Relaxed structures from a DFT study of the aqueous cleavage of the Zr-N bond of Zr(OH)3-NH2 (a cluster model of the oxidised surface of a nitride of Zr) by HF; 3 further explicit waters

They can include metastable forms and fragments. Learned potentials proposed many of the starting structures.

The reactants' complex (1 F, 12 H, 1 N, 6 O and 1 Zr atoms, singlet), relaxed in B3LYP-D4 in a continuum of water:
21
pbc="F F F"
O -2.324 0.963 -1.552
Zr -0.864 -0.327 -1.087
O -1.874 -2.038 -0.851
O -0.121 -0.676 -2.909
N 1.202 -1.21 -0.282
F 2.327 1.293 0.734
O 0.799 0.71 2.707
O -1.152 -0.139 1.173
O 0.344 1.535 -0.683
H -2.366 1.928 -1.574
H -2.289 -2.434 -0.073
H 0.615 -1.215 -3.226
H 1.817 -0.481 0.11
H 1.733 -1.692 -1.012
H 1.195 1.511 -0.09
H 1.461 0.988 2.006
H 0.589 1.513 3.206
H 1.046 -1.893 0.464
H -0.432 0.209 1.791
H -1.563 -0.893 1.623
H -0.141 2.347 -0.475

The products' complex (1 F, 12 H, 1 N, 6 O and 1 Zr atoms, singlet), relaxed in B3LYP-D4 in a continuum of water:
21
pbc="F F F"
O -1.333 0.646 -0.922
Zr 0.668 0.257 -1.467
O 0.326 -1.614 -0.525
O 1.031 2.25 -1.768
N -1.999 -0.05 1.581
F 2.641 -0.249 -1.536
O 0.536 -1.364 2.049
O 0.292 -0.243 -3.385
O 1.227 0.89 0.759
H -1.685 1.524 -1.131
H -0.536 -2.019 -0.699
H 1.058 2.966 -1.119
H -1.193 -0.572 1.972
H -2.178 0.78 2.156
H 1.141 0.149 1.411
H 0.5 -1.637 1.076
H -2.832 -0.647 1.596
H -1.77 0.245 0.572
H 0.926 -0.58 -4.033
H 1.08 -2.015 2.515
H 2.101 1.285 0.897

An intermediate (1 F, 12 H, 1 N, 6 O and 1 Zr atoms, singlet), relaxed in B3LYP-D4 in a continuum of water:
21
pbc="F F F"
O 0.968 -1.231 0.461
Zr 0.112 0.504 1.04
O 1.097 0.816 2.752
O 1.203 1.678 -0.251
N -1.416 -0.783 2.382
F -1.344 1.903 1.242
O 1.839 0.56 -2.605
O -0.134 -1.293 -2.59
O -1.407 -0.13 -0.586
H 2.728 0.187 -2.518
H 0.841 0.897 3.68
H 1.072 2.633 -0.332
H -0.952 -1.562 2.856
H -2.174 -1.19 1.827
H -2.02 0.552 -0.902
H 1.651 0.998 -1.727
H 0.621 -0.654 -2.685
H 0.758 -1.774 -0.311
H -1.013 -0.573 -1.394
H -0.569 -1.316 -3.456
H -1.862 -0.222 3.114
